Relaxed structures from a DFT study of a Si vacancy near the interface of HfO2 on Si(001)

They can include metastable forms and reference structures, such as a clean host or a free molecule. Learned potentials proposed many of the starting structures, and made any amorphous part.

A periodic cell (H4Hf39O90Si103), relaxed in r2SCAN:
236
Lattice="10.8885 0 0 0 10.8885 0 -0.3885 -0.5417 31.6355" pbc="T T T"
O 6.481 9.589 0.074
O 1.333 9.357 0.182
O 1.137 4.131 0.331
Si 7.63 8.411 0.408
Si 0.155 10.484 0.37
Si 5.352 10.734 0.454
Si 2.377 3.084 0.553
Si 10.839 5.211 0.644
Si 7.432 3.215 0.738
Si 5.826 5.027 0.711
Si 2.396 8.23 0.702
Si 1.204 1.325 1.684
Si 9.321 9.509 1.703
Si 6.513 1.382 1.857
Si 3.958 4.147 1.915
Si 9.269 4.067 1.94
Si 6.684 6.824 1.926
Si 3.908 9.531 1.902
Si 1.117 6.768 1.971
Si 7.995 0.017 3.109
Si 10.696 2.629 3.14
Si 2.516 0.037 3.184
Si 5.259 8.151 3.243
Si 10.611 8.181 3.204
Si 5.19 2.703 3.283
Si 2.565 5.467 3.27
Si 8.024 5.5 3.32
Si 9.323 1.339 4.547
Si 1.161 4.042 4.528
Si 1.128 9.549 4.535
Si 6.64 9.554 4.529
Si 3.839 1.355 4.624
Si 6.594 4.096 4.591
Si 3.88 6.835 4.631
Si 9.356 6.843 4.664
Si 5.255 -0.005 5.913
Si 10.663 -0.004 5.926
Si 7.969 2.718 5.915
Si 10.727 5.429 5.926
Si 2.485 8.196 5.93
Si 7.953 8.205 5.948
Si 2.487 2.724 5.954
Si 5.23 5.447 5.964
Si 1.119 1.364 7.295
Si 6.597 1.364 7.291
Si 3.859 4.087 7.319
Si 9.33 4.089 7.268
Si 1.163 6.802 7.31
Si 6.594 6.837 7.294
Si 3.873 9.54 7.274
Si 9.31 9.541 7.319
Si 2.509 0.012 8.619
Si 10.666 2.739 8.649
Si 7.973 5.467 8.613
Si 5.211 8.175 8.649
Si 7.939 0.006 8.677
Si 5.228 2.715 8.659
Si 2.509 5.447 8.689
Si 10.664 8.158 8.658
Si 3.838 1.355 10.01
Si 9.303 1.389 10.009
Si 1.131 4.076 10.038
Si 6.6 4.135 9.964
Si 3.887 6.811 10.032
Si 9.302 6.799 10.03
Si 1.156 9.533 9.977
Si 6.555 9.529 10.032
Si 10.695 0.022 11.321
Si 7.941 2.79 11.329
Si 5.166 -0.001 11.392
Si 2.496 2.71 11.395
Si 5.255 5.443 11.38
Si 10.673 5.442 11.405
Si 7.887 8.124 11.381
Si 2.504 8.181 11.351
Si 6.508 1.479 12.631
Si 9.3 9.538 12.593
Si 3.886 4.071 12.719
Si 1.177 6.811 12.727
Si 1.142 1.343 12.765
Si 9.269 4.124 12.767
Si 6.557 6.77 12.829
Si 3.84 9.487 12.78
Si 7.928 0.108 13.806
Si 10.634 8.187 13.968
Si 10.648 2.71 14.11
Si 2.651 5.477 14.115
Si 2.451 -0.044 14.176
Si 5.211 2.787 14.184
Si 7.914 5.396 14.229
Si 5.127 8.097 14.189
Si 6.572 9.679 15.104
Si 9.171 1.354 15.331
Si 1.013 4.311 15.253
Si 3.985 1.207 15.434
Si 9.373 6.828 15.396
Si 1.061 9.426 15.463
Si 6.531 4.089 15.687
Si 3.897 6.717 15.764
Si 8.019 8.448 16.446
Si 10.282 -0.25 16.58
Si 1.936 7.643 16.716
Si 5.503 0.052 16.807
Si 7.645 2.356 16.826
Si 0.255 5.933 16.759
O 9.108 9.546 17.158
O 6.585 1.171 17.33
Si 5.163 5.227 17.324
O 6.822 7.807 17.258
O 4.187 4.125 17.93
O 10.558 0.425 18.032
H 8.37 2.869 18.01
O 4.94 9.96 17.953
H 2.082 8.072 18.122
O -0.08 5.359 18.199
O 2.514 2.172 18.424
O 5.953 5.892 18.596
Hf 6.029 8.031 19.141
Hf 1.073 1.387 19.409
O 7.814 8.905 19.361
Hf 9.234 10.246 19.381
O 1.679 10.248 19.52
O 3.946 7.909 19.554
Hf 3.838 3.15 19.735
Hf 3.676 10.009 19.747
O 10.592 2.806 19.787
O 8.602 6.123 19.832
O 8.066 0.917 19.87
O 4.306 1.05 20.039
O 5.961 3.028 19.987
Hf 10.125 4.806 20.006
O 10.21 8.698 20.214
O 2.518 4.493 20.435
Hf 6.854 4.966 20.468
O 5.573 9.745 20.579
O 8.519 3.746 20.654
O 10.459 0.315 20.833
Hf 6.236 1.071 20.757
O 6.598 7.197 20.87
O 4.874 5.175 21.044
O 2.006 1.863 21.133
Hf 3.377 6.614 21.123
Hf 8.541 7.805 21.187
Hf 9.271 1.988 21.399
O 0.434 5.209 21.523
O 1.541 7.61 21.549
Hf 0.866 9.536 21.462
O 2.933 10.068 21.652
O 7.837 9.777 21.805
O 7.36 1.982 22.192
O 3.999 2.922 22.159
Hf 1.778 3.726 22.239
O 4.417 7.734 22.297
O 9.194 6.207 22.389
O 6.929 4.856 22.508
O 5.331 0.481 22.614
Hf 3.31 0.92 22.639
O -0.165 2.792 22.579
Hf 5.848 9.045 22.647
O 10.178 8.587 22.736
O 3.049 5.465 22.887
Hf 0.22 6.677 22.968
Hf 4.995 4.487 23.12
O 7.525 7.906 23.28
O 9.223 0.791 23.43
O 0.941 10.48 23.354
O 2.112 2.163 23.707
Hf 8.731 9.727 23.686
Hf 7.873 5.946 24
Hf 0.266 1.439 24.092
Hf 6.881 1.435 24.089
O 0.915 4.985 24.063
O 1.653 7.692 24.322
O 6.806 10.303 24.286
O 3.329 -0.276 24.444
O 5.865 3.137 24.375
O 5.765 5.927 24.495
O 5.072 8.559 24.698
O 9.974 6.596 24.82
Hf 2.643 5.982 24.918
O 3.656 4.224 24.962
O 8.569 4.349 25.232
Hf 1.689 9.564 25.203
O 5.283 1.203 25.601
O 0.304 2.819 25.553
O 8.923 9.567 25.689
O 0.809 0.381 25.823
O 8.042 1.467 25.801
Hf 10.556 4.756 25.75
Hf 4.792 10.196 25.842
O 7.702 6.962 25.854
Hf 5.728 7.206 26.043
Hf 4.455 2.941 26.16
O 1.459 5.616 26.537
O 3.709 6.801 26.46
Hf 9.457 7.725 26.542
O 0.397 8.673 26.726
O 3.099 9.446 26.767
Hf 7.855 3.235 26.9
O 5.926 4.037 26.928
O 6.288 9.164 27.012
Hf 8.058 -0.177 27.31
O 2.662 2.648 27.309
Hf 0.551 1.783 27.361
O 9.834 3.336 27.386
O 9.963 5.949 27.508
O 9.885 0.449 27.85
O 4.539 0.301 27.94
O 7.18 1.65 28.071
Hf 2.381 6.625 28.086
O 6.153 6.666 28.073
O 8.949 8.841 28.202
O 1.49 0.178 28.567
O 7.856 4.297 28.745
O 3.741 5.255 28.652
Hf -0.015 9.668 28.653
Hf 3.176 9.893 28.769
Hf 5.883 4.833 28.898
Hf 10.201 4.598 29.008
O 1.701 8.412 28.994
O 0.645 2.947 29.072
O 4.828 2.927 29.063
Hf 2.637 3.562 29.122
Hf 6.423 8.42 29.102
O 1.284 5.331 29.196
O 6.996 10.37 29.197
Hf 5.684 1.108 29.28
O 4.459 8.435 29.26
O 7.496 7.39 30.53
O 10.223 10.216 30.491
O 4.449 -0.035 30.673
O 2.753 2.42 30.781
O 5.402 5.015 30.828
H 7.328 2.317 30.924
O 9.787 5.122 30.892
H 2.678 7.002 31.202

A periodic cell (H4Hf39O90Si103, charge -1, net moment 1 μB), relaxed in r2SCAN:
236
Lattice="10.8885 0 0 0 10.8885 0 -0.3885 -0.5417 31.6355" pbc="T T T"
O 1.255 9.317 0.157
O 1.121 4.121 0.297
Si 7.59 8.389 0.409
Si 0.117 10.483 0.383
Si 5.314 10.715 0.42
Si 2.361 3.078 0.555
Si 10.816 5.189 0.643
Si 5.779 4.983 0.716
Si 2.331 8.21 0.705
Si 7.376 3.175 0.759
Si 1.176 1.313 1.683
Si 9.27 9.497 1.699
Si 6.454 1.341 1.864
Si 9.233 4.042 1.926
Si 3.912 4.128 1.938
Si 6.622 6.802 1.909
Si 3.859 9.515 1.878
Si 1.067 6.745 1.984
Si 7.934 -0.019 3.125
Si 10.646 2.604 3.145
Si 2.472 0.014 3.191
Si 5.196 8.128 3.237
Si 10.548 8.155 3.213
Si 5.131 2.666 3.303
Si 2.506 5.442 3.293
Si 7.966 5.47 3.311
Si 1.095 4.018 4.544
Si 1.068 9.526 4.54
Si 6.573 9.52 4.543
Si 9.264 1.314 4.554
Si 6.536 4.069 4.599
Si 3.82 6.815 4.644
Si 3.776 1.325 4.651
Si 9.288 6.814 4.671
Si 5.188 -0.042 5.941
Si 10.595 -0.035 5.942
Si 7.904 2.687 5.931
Si 10.654 5.399 5.947
Si 2.417 8.169 5.947
Si 2.409 2.697 5.98
Si 5.165 5.419 5.98
Si 7.881 8.169 5.968
Si 1.036 1.337 7.323
Si 6.527 1.334 7.317
Si 3.779 4.061 7.34
Si 9.255 4.058 7.295
Si 1.091 6.774 7.332
Si 6.519 6.805 7.323
Si 3.798 9.506 7.304
Si 9.235 9.513 7.34
Si 2.429 -0.015 8.646
Si 7.889 5.425 8.644
Si 7.862 -0.027 8.713
Si 5.141 2.682 8.684
Si 10.568 2.698 8.694
Si 2.431 5.421 8.726
Si 5.129 8.136 8.687
Si 10.588 8.13 8.682
Si 6.504 4.091 9.998
Si 9.225 6.762 10.047
Si 1.081 9.512 10.005
Si 3.756 1.319 10.053
Si 9.191 1.364 10.078
Si 1.05 4.035 10.07
Si 3.802 6.781 10.092
Si 6.461 9.504 10.069
Si 10.623 -0.002 11.359
Si 2.415 2.676 11.444
Si 7.779 2.74 11.411
Si 5.159 5.38 11.436
Si 10.578 5.4 11.425
Si 7.797 8.08 11.389
Si 2.426 8.181 11.403
Si 5.079 -0.033 11.455
Si 9.198 9.509 12.589
Si 1.111 6.769 12.724
Si 1.065 1.308 12.829
Si 6.308 1.472 12.786
Si 3.805 4.007 12.815
Si 9.157 4.073 12.783
Si 6.47 6.73 12.852
Si 3.739 9.493 12.878
Si 7.82 0.069 13.806
Si 10.529 8.123 13.925
Si 10.563 2.725 14.102
Si 2.531 5.44 14.122
Si 5.059 8.051 14.224
Si 2.398 -0.013 14.305
Si 7.807 5.348 14.253
Si 4.91 2.66 14.435
Si 6.5 9.643 15.145
Si 9.105 1.322 15.287
Si 1.057 4.141 15.356
Si 9.31 6.771 15.385
Si 0.985 9.352 15.377
Si 6.415 4.011 15.704
Si 3.827 6.635 15.776
Si 3.458 1.198 16.123
Si 8.003 8.408 16.39
Si 10.252 10.594 16.47
Si 0.229 5.892 16.651
Si 1.876 7.612 16.666
Si 5.425 0.014 16.818
Si 7.585 2.295 16.803
O 9.09 9.52 17.144
O 6.925 7.698 17.32
O 6.543 1.116 17.358
O 2.434 1.513 17.407
Si 5.095 5.11 17.381
O 10.597 0.383 17.928
H 8.327 2.825 17.972
O 5.082 9.821 18.013
O 4.175 3.983 18.102
H 1.979 8.042 18.082
O -0.036 5.449 18.171
O 5.906 5.829 18.636
Hf 1.187 1.368 19.129
Hf 6.059 8 19.09
Hf 9.314 10.211 19.258
O 7.832 8.937 19.412
O 1.783 10.297 19.46
O -0.152 2.818 19.585
O 3.98 7.913 19.587
Hf 3.784 10.041 19.686
O 8.175 0.875 19.823
O 4.458 1.109 19.841
Hf 10.237 4.825 19.918
O 8.7 6.152 19.876
Hf 4.099 3.289 20.046
O 6.14 3.032 20.109
O 10.248 8.744 20.242
O 2.619 4.679 20.455
Hf 6.973 4.991 20.474
O -0.242 0.397 20.647
O 8.647 3.751 20.582
O 5.587 9.759 20.637
Hf 6.353 0.972 20.73
O 2.239 2.118 20.724
O 6.645 7.176 20.847
O 4.95 5.096 21.066
Hf 3.418 6.636 21.121
Hf 8.545 7.855 21.181
Hf 9.375 1.994 21.26
Hf 0.935 9.603 21.423
O 0.456 5.264 21.507
O 1.613 7.669 21.565
O 3.002 10.161 21.598
O 7.78 9.855 21.872
O 7.502 1.929 22.141
O 4.098 2.918 22.221
Hf 1.814 3.797 22.171
O 4.49 7.711 22.332
O 9.244 6.31 22.431
O -0.083 2.785 22.453
O 7.026 4.915 22.506
O 5.395 0.534 22.613
Hf 3.377 0.902 22.701
Hf 5.848 9.075 22.702
O 10.241 8.692 22.773
O 3.131 5.441 22.922
Hf 0.268 6.742 22.973
Hf 5.113 4.503 23.189
O 1.089 -0.327 23.282
O 7.54 7.954 23.295
O 9.327 0.761 23.403
O 2.117 2.217 23.556
Hf 8.736 9.743 23.709
Hf 0.304 1.465 24.039
Hf 6.937 1.491 24.037
O 0.955 5.026 24.041
Hf 7.934 5.998 24.015
O 1.728 7.707 24.338
O 3.411 -0.24 24.427
O 6.127 3.235 24.357
O 6.775 10.361 24.395
O 5.807 5.979 24.502
O 5.08 8.587 24.733
O 10.034 6.652 24.835
Hf 2.71 5.963 24.925
O 3.753 4.196 25.074
O 8.642 4.405 25.21
Hf 1.748 9.578 25.211
O 0.343 2.848 25.5
O 5.224 1.344 25.563
Hf -0.275 4.792 25.743
O 8.935 9.595 25.706
O 0.847 0.413 25.772
O 8.088 1.49 25.769
Hf 4.893 10.276 25.84
O 7.741 7.006 25.869
Hf 5.76 7.245 26.07
Hf 4.451 2.963 26.407
O 1.506 5.629 26.54
O 3.745 6.823 26.472
Hf 9.504 7.756 26.559
O 0.435 8.725 26.7
O 3.153 9.499 26.734
Hf 7.879 3.267 26.825
O 6.009 4.147 26.899
O 6.317 9.194 27.039
Hf 8.092 -0.156 27.303
Hf 0.558 1.815 27.327
O 2.586 2.672 27.34
O 9.861 3.365 27.335
O 9.996 5.979 27.507
O 9.909 0.478 27.839
O 4.587 0.323 27.909
O 7.182 1.68 28.023
Hf 2.419 6.65 28.098
O 6.185 6.708 28.102
O 8.992 8.88 28.214
O 1.514 0.213 28.543
O 3.754 5.265 28.65
O 7.904 4.306 28.727
Hf 0.008 9.711 28.681
Hf 3.198 9.929 28.747
O 4.802 2.929 28.801
Hf 5.933 4.866 28.875
Hf 10.171 4.609 29.002
O 1.717 8.453 28.975
O 0.606 2.963 29.075
O 7.008 -0.474 29.201
Hf 2.578 3.606 29.153
O 1.287 5.353 29.189
O 4.434 8.425 29.216
Hf 6.408 8.459 29.153
Hf 5.718 1.142 29.269
O 7.473 7.359 30.526
O 10.227 10.265 30.492
O 4.439 -0.036 30.618
O 2.773 2.454 30.779
O 5.381 4.868 30.791
H 7.21 2.285 30.916
O 9.781 5.124 30.884
H 2.607 6.977 31.201
O 6.051 9.024 31.616

A periodic cell (H4Hf39O90Si103, charge -4), relaxed in r2SCAN:
236
Lattice="10.8885 0 0 0 10.8885 0 -0.3885 -0.5417 31.6355" pbc="T T T"
O 1.309 9.34 0.168
O 1.138 4.126 0.302
Si 7.613 8.381 0.411
Si 0.143 10.479 0.393
Si 5.328 10.697 0.45
Si 2.37 3.072 0.565
Si 7.409 3.199 0.75
Si 5.808 5.015 0.737
Si 10.839 5.197 0.664
Si 2.37 8.219 0.719
Si 1.197 1.315 1.692
Si 9.302 9.49 1.699
Si 6.494 1.349 1.847
Si 9.262 4.049 1.941
Si 3.942 4.131 1.926
Si 6.674 6.809 1.939
Si 3.892 9.512 1.91
Si 1.104 6.753 1.99
Si 7.984 -0.003 3.109
Si 10.684 2.611 3.143
Si 2.509 0.026 3.194
Si 10.588 8.163 3.211
Si 5.178 2.676 3.283
Si 2.556 5.453 3.283
Si 8.023 5.486 3.324
Si 5.244 8.134 3.251
Si 1.153 4.021 4.532
Si 1.116 9.53 4.538
Si 6.632 9.536 4.533
Si 3.835 1.333 4.636
Si 9.318 1.316 4.552
Si 6.591 4.073 4.588
Si 3.873 6.814 4.646
Si 9.349 6.823 4.681
Si 5.248 -0.022 5.913
Si 10.653 -0.021 5.927
Si 2.478 2.705 5.947
Si 7.967 2.694 5.909
Si 10.723 5.41 5.928
Si 2.481 8.178 5.927
Si 7.946 8.187 5.946
Si 5.227 5.43 5.959
Si 6.588 1.349 7.291
Si 1.108 1.356 7.291
Si 3.841 4.072 7.303
Si 9.321 4.071 7.266
Si 1.157 6.787 7.31
Si 6.585 6.824 7.295
Si 3.863 9.527 7.275
Si 9.297 9.529 7.319
Si 2.5 -0.003 8.611
Si 5.213 2.704 8.64
Si 10.659 2.722 8.644
Si 7.968 5.454 8.6
Si 10.656 8.143 8.646
Si 5.2 8.159 8.641
Si 7.937 -0.002 8.669
Si 2.508 5.429 8.676
Si 6.6 4.104 9.947
Si 3.842 1.331 10.006
Si 9.309 1.368 10.013
Si 1.137 4.054 10.038
Si 3.883 6.784 10.026
Si 9.316 6.767 10.022
Si 1.166 9.507 9.97
Si 6.56 9.507 10.021
Si 10.707 -0.002 11.316
Si 7.934 2.774 11.315
Si 2.512 8.158 11.341
Si 5.182 -0.018 11.382
Si 2.496 2.686 11.394
Si 5.253 5.413 11.365
Si 10.679 5.427 11.409
Si 7.899 8.1 11.354
Si 6.486 1.5 12.632
Si 9.285 9.527 12.583
Si 3.873 4.072 12.721
Si 1.2 6.795 12.739
Si 1.126 1.327 12.777
Si 9.27 4.087 12.759
Si 6.558 6.759 12.805
Si 3.815 9.496 12.766
Si 7.915 0.104 13.784
Si 10.625 8.169 13.955
Si 10.709 2.785 14.114
Si 2.574 5.399 14.133
Si 2.511 -0.01 14.173
Si 5.147 2.725 14.176
Si 7.921 5.396 14.203
Si 5.144 8.103 14.153
Si 6.598 9.664 15.123
Si 9.21 1.359 15.268
Si 9.434 6.756 15.418
Si 1.089 9.422 15.413
Si 1.384 3.905 15.495
Si 3.743 1.426 15.59
Si 6.51 4.069 15.627
Si 3.903 6.697 15.692
Si 8.086 8.427 16.394
Si 10.318 -0.24 16.532
Si 0.364 5.736 16.645
Si 1.929 7.582 16.638
Si 5.42 0.106 16.709
Si 7.634 2.334 16.742
O 9.152 9.552 17.17
O 6.554 1.183 17.287
Si 5.184 5.248 17.284
O 6.903 7.859 17.303
H 8.347 2.854 17.938
O 10.601 0.448 18.007
O 4.217 4.194 18.009
O 4.924 10.036 17.965
H 2.056 7.997 18.058
O -0.041 5.372 18.175
O 2.556 2.201 18.543
O 5.986 5.922 18.584
Hf 6.036 8.069 19.098
Hf 9.262 10.266 19.314
Hf 1.072 1.404 19.404
O 7.804 8.97 19.427
O 1.685 10.273 19.547
O 3.95 7.945 19.576
Hf 3.694 10.054 19.71
O 10.606 2.834 19.809
Hf 3.867 3.215 19.752
O 8.086 0.92 19.88
Hf 10.155 4.846 19.942
O 8.633 6.176 19.868
O 5.979 3.042 20.036
O 4.287 1.092 20.171
O 10.199 8.739 20.231
Hf 6.859 5.01 20.44
O 2.502 4.532 20.464
O 8.524 3.786 20.61
O 5.552 9.781 20.604
O 10.454 0.341 20.826
Hf 6.254 1.076 20.773
O 6.595 7.224 20.853
O 4.867 5.2 21.035
Hf 3.371 6.646 21.108
O 1.938 1.861 21.199
Hf 8.517 7.854 21.185
Hf 9.276 2.032 21.362
O 0.399 5.235 21.529
Hf 0.873 9.579 21.458
O 1.525 7.636 21.561
O 2.939 10.079 21.662
O 7.75 9.827 21.886
O 7.383 2.006 22.202
O 3.966 2.979 22.181
Hf 1.758 3.747 22.243
O 4.42 7.732 22.313
O 9.175 6.261 22.43
O 6.921 4.898 22.504
Hf 3.305 0.957 22.603
O -0.196 2.821 22.609
O 5.343 0.531 22.652
Hf 5.811 9.083 22.666
O 10.153 8.63 22.758
O 3.043 5.502 22.899
Hf 0.201 6.708 22.966
Hf 4.987 4.527 23.114
O 7.483 7.927 23.311
O 0.946 -0.385 23.363
O 9.214 0.789 23.474
O 2.115 2.179 23.729
Hf 8.697 9.741 23.713
Hf 7.858 5.973 24.009
Hf 0.263 1.458 24.087
Hf 6.865 1.46 24.088
O 0.906 5.018 24.074
O 1.647 7.723 24.332
O 3.34 -0.26 24.444
O 5.857 3.165 24.369
O 6.756 10.332 24.368
O 5.758 5.942 24.521
O 5.047 8.561 24.727
O 9.975 6.623 24.845
Hf 2.635 6.016 24.921
O 3.646 4.258 24.976
Hf 1.697 9.596 25.201
O 8.563 4.374 25.255
O 5.259 1.246 25.625
O 0.294 2.843 25.558
O 8.887 9.581 25.722
O 0.806 0.407 25.83
O 8.015 1.487 25.826
Hf 10.553 4.784 25.764
Hf 4.801 10.223 25.844
O 7.699 6.981 25.878
Hf 5.726 7.224 26.071
Hf 4.442 2.977 26.172
O 3.706 6.817 26.477
O 1.457 5.65 26.554
Hf 9.459 7.748 26.561
O 0.384 8.709 26.718
O 3.096 9.479 26.772
Hf 7.851 3.246 26.915
O 5.929 4.053 26.942
O 6.267 9.168 27.05
Hf 8.042 -0.174 27.338
O 2.655 2.667 27.319
Hf 0.54 1.802 27.361
O 9.83 3.355 27.397
O 9.959 5.97 27.529
O 9.873 0.473 27.858
O 4.546 0.307 27.963
O 7.178 1.658 28.106
Hf 2.406 6.65 28.112
O 6.149 6.677 28.103
O 8.959 8.864 28.224
O 1.486 0.202 28.567
O 3.746 5.255 28.661
Hf -0.023 9.693 28.675
O 7.855 4.304 28.762
Hf 3.167 9.916 28.783
Hf 5.886 4.84 28.927
Hf 10.208 4.615 29.028
O 1.675 8.434 28.991
O 4.825 2.931 29.065
O 0.641 2.961 29.075
Hf 2.632 3.569 29.143
O 1.292 5.345 29.203
O 4.382 8.379 29.222
Hf 6.365 8.424 29.161
O 6.981 10.368 29.22
Hf 5.681 1.119 29.317
O 7.482 7.359 30.521
O 10.228 10.236 30.501
O 4.416 -0.082 30.647
O 2.744 2.408 30.777
O 5.392 5.002 30.841
H 7.28 2.316 30.918
O 9.796 5.125 30.9
H 2.644 6.995 31.208
O 6.051 8.998 31.624

A periodic cell (H4Hf39O90Si103, charge -2), relaxed in r2SCAN:
236
Lattice="10.8885 0 0 0 10.8885 0 -0.3885 -0.5417 31.6355" pbc="T T T"
O 1.314 9.285 0.146
O 1.179 4.096 0.293
Si 7.634 8.358 0.381
Si 0.167 10.439 0.386
Si 5.382 10.713 0.438
Si 2.408 3.035 0.541
Si 7.445 3.14 0.75
Si 5.831 4.94 0.72
Si 10.866 5.151 0.658
Si 2.395 8.178 0.684
Si 1.239 1.266 1.678
Si 9.33 9.438 1.692
Si 6.548 1.304 1.878
Si 9.3 3.987 1.936
Si 3.977 4.061 1.932
Si 6.693 6.76 1.897
Si 3.932 9.471 1.866
Si 1.146 6.703 1.976
Si 8.016 10.815 3.13
Si 2.545 -0.039 3.181
Si 10.719 2.55 3.15
Si 5.269 8.08 3.23
Si 10.623 8.102 3.207
Si 5.21 2.614 3.303
Si 2.58 5.386 3.286
Si 8.038 5.425 3.307
Si 1.181 3.955 4.546
Si 1.15 9.467 4.533
Si 6.657 9.458 4.542
Si 9.353 1.248 4.559
Si 3.866 1.257 4.639
Si 6.618 4.015 4.596
Si 3.905 6.752 4.637
Si 9.374 6.752 4.666
Si 10.688 -0.1 5.945
Si 7.99 2.625 5.925
Si 10.739 5.336 5.946
Si 2.503 8.104 5.94
Si 5.276 10.782 5.939
Si 2.509 2.621 5.97
Si 5.252 5.357 5.979
Si 7.971 8.104 5.965
Si 1.15 1.255 7.32
Si 6.624 1.265 7.313
Si 3.88 3.98 7.332
Si 9.349 3.984 7.292
Si 1.185 6.704 7.33
Si 6.617 6.731 7.321
Si 3.894 9.432 7.3
Si 9.337 9.437 7.338
Si 7.985 5.349 8.649
Si 2.525 -0.113 8.66
Si 7.97 -0.098 8.699
Si 5.246 2.61 8.688
Si 10.694 2.63 8.672
Si 2.529 5.335 8.71
Si 5.226 8.058 8.679
Si 10.687 8.053 8.692
Si 3.852 1.242 10.044
Si 9.346 1.279 10.036
Si 6.618 4.009 10.017
Si 1.197 9.394 10.042
Si 6.572 9.423 10.047
Si 1.151 3.968 10.077
Si 3.903 6.679 10.07
Si 9.332 6.673 10.057
Si 5.185 -0.124 11.416
Si 10.748 -0.077 11.359
Si 2.514 2.601 11.441
Si 7.982 2.665 11.367
Si 5.246 5.303 11.438
Si 2.523 8 11.434
Si 7.905 7.999 11.381
Si 10.691 5.329 11.462
Si 6.518 1.378 12.648
Si 9.339 9.403 12.571
Si 1.183 1.231 12.841
Si 3.895 3.931 12.822
Si 9.313 3.981 12.831
Si 6.574 6.649 12.843
Si 3.839 9.366 12.813
Si 1.233 6.595 12.86
Si 7.922 -0.06 13.752
Si 10.674 8.081 13.966
Si 2.596 -0.091 14.22
Si -0.169 2.646 14.192
Si 5.191 2.564 14.229
Si 7.919 5.286 14.248
Si 5.156 7.97 14.205
Si 2.571 5.146 14.338
Si 6.614 9.551 15.138
Si 9.149 1.244 15.216
Si 9.396 6.73 15.389
Si 1.111 9.384 15.411
Si 3.775 1.343 15.677
Si 6.477 3.994 15.684
Si 1.108 3.821 15.846
Si 3.87 6.594 15.758
Si 8.083 8.353 16.42
Si 10.291 10.584 16.474
Si 5.486 0.038 16.664
Si 7.656 2.267 16.731
Si 0.254 5.841 16.703
Si 1.913 7.569 16.664
O 1.327 2.88 17.196
O 9.179 9.467 17.174
O 6.614 1.096 17.301
Si 5.093 5.166 17.357
O 6.963 7.744 17.381
O 10.491 0.486 17.918
H 8.434 2.771 17.891
O 5.055 9.943 17.947
O 4.135 4.065 18.08
H 2.028 7.982 18.087
O -0.132 5.602 18.257
O 2.131 0.129 18.624
O 5.824 5.923 18.654
Hf 1.031 1.792 18.837
Hf 5.978 8.154 19.072
Hf 9.254 10.31 19.249
O 7.752 9.058 19.432
Hf 3.667 10.246 19.521
O 10.45 2.955 19.642
O 3.872 8.083 19.579
O 8.116 0.968 19.833
O 8.511 6.287 19.875
Hf 4 3.466 20.016
Hf 10.057 4.975 19.963
O 4.335 1.263 20.056
O 6.046 3.156 20.109
O 10.161 8.803 20.237
O 2.546 4.9 20.432
O 2.087 2.442 20.499
Hf 6.837 5.102 20.484
O 10.612 0.424 20.637
O 5.49 9.919 20.602
Hf 6.284 1.084 20.734
O 8.495 3.892 20.681
O 6.485 7.392 20.922
O 4.847 5.239 21.091
Hf 3.28 6.792 21.082
Hf 9.303 2.104 21.228
Hf 8.439 7.957 21.201
O 2.584 10.383 21.324
O 0.359 5.305 21.517
O 1.462 7.743 21.585
Hf 0.658 9.645 21.562
O 7.716 9.923 21.883
O 7.432 2.018 22.149
Hf 1.739 3.861 22.108
O 3.936 3.042 22.192
O 4.28 7.902 22.342
O 9.139 6.338 22.411
Hf 3.34 0.96 22.525
O -0.169 2.84 22.472
O 6.894 5.014 22.527
O 5.336 0.642 22.613
Hf 5.776 9.097 22.622
O 10.062 8.688 22.778
O 3.025 5.548 22.918
Hf 0.16 6.755 22.985
Hf 4.986 4.596 23.186
O 7.452 8.005 23.321
O 0.835 -0.395 23.415
O 2.018 2.15 23.416
O 9.217 0.828 23.466
Hf 8.612 9.815 23.751
Hf 0.211 1.513 24.044
Hf 6.851 1.572 24.029
Hf 7.834 6.049 24.02
O 0.864 5.068 24.052
O 3.338 -0.246 24.268
O 5.984 3.291 24.34
O 1.61 7.747 24.346
O 6.678 10.43 24.379
O 5.698 6.034 24.523
O 5.032 8.618 24.714
O 9.932 6.688 24.84
Hf 2.615 6.024 24.919
O 3.633 4.244 25.059
O 8.554 4.439 25.216
Hf 1.666 9.629 25.186
O 5.111 1.391 25.54
O 0.284 2.898 25.492
Hf 10.528 4.835 25.746
O 8.832 9.64 25.735
O 0.847 0.495 25.798
O 7.968 1.542 25.795
Hf 4.822 10.317 25.759
O 7.652 7.04 25.89
Hf 5.673 7.304 26.084
Hf 4.388 3.025 26.377
O 1.42 5.665 26.544
O 3.654 6.874 26.479
Hf 9.413 7.796 26.57
O 0.34 8.785 26.684
O 3.105 9.566 26.69
Hf 7.818 3.315 26.854
O 5.951 4.197 26.893
O 6.228 9.258 27.031
Hf 8.01 -0.097 27.328
Hf 0.51 1.862 27.33
O 2.527 2.73 27.339
O 9.809 3.409 27.339
O 9.924 6.028 27.521
O 9.852 0.521 27.838
O 4.527 0.385 27.915
O 7.143 1.746 28.072
Hf 2.336 6.667 28.097
O 6.098 6.763 28.117
O 8.916 8.919 28.229
O 1.464 0.25 28.546
O 7.848 4.366 28.736
O 3.692 5.311 28.678
Hf -0.045 9.75 28.655
Hf 3.152 9.964 28.688
O 4.744 2.983 28.785
Hf 5.869 4.912 28.877
O 1.671 8.48 28.926
Hf 10.116 4.643 29.013
O 0.554 2.995 29.09
O 6.955 -0.422 29.197
Hf 2.53 3.633 29.16
O 1.22 5.38 29.201
Hf 6.38 8.507 29.168
Hf 5.644 1.195 29.282
O 4.407 8.52 29.257
O 7.478 7.346 30.485
O 10.24 10.23 30.505
O 4.494 0.029 30.684
O 2.78 2.428 30.741
O 5.376 4.848 30.802
H 7.274 2.252 30.91
O 9.783 5.091 30.921
H 2.656 6.954 31.164
O 6.104 9.015 31.595
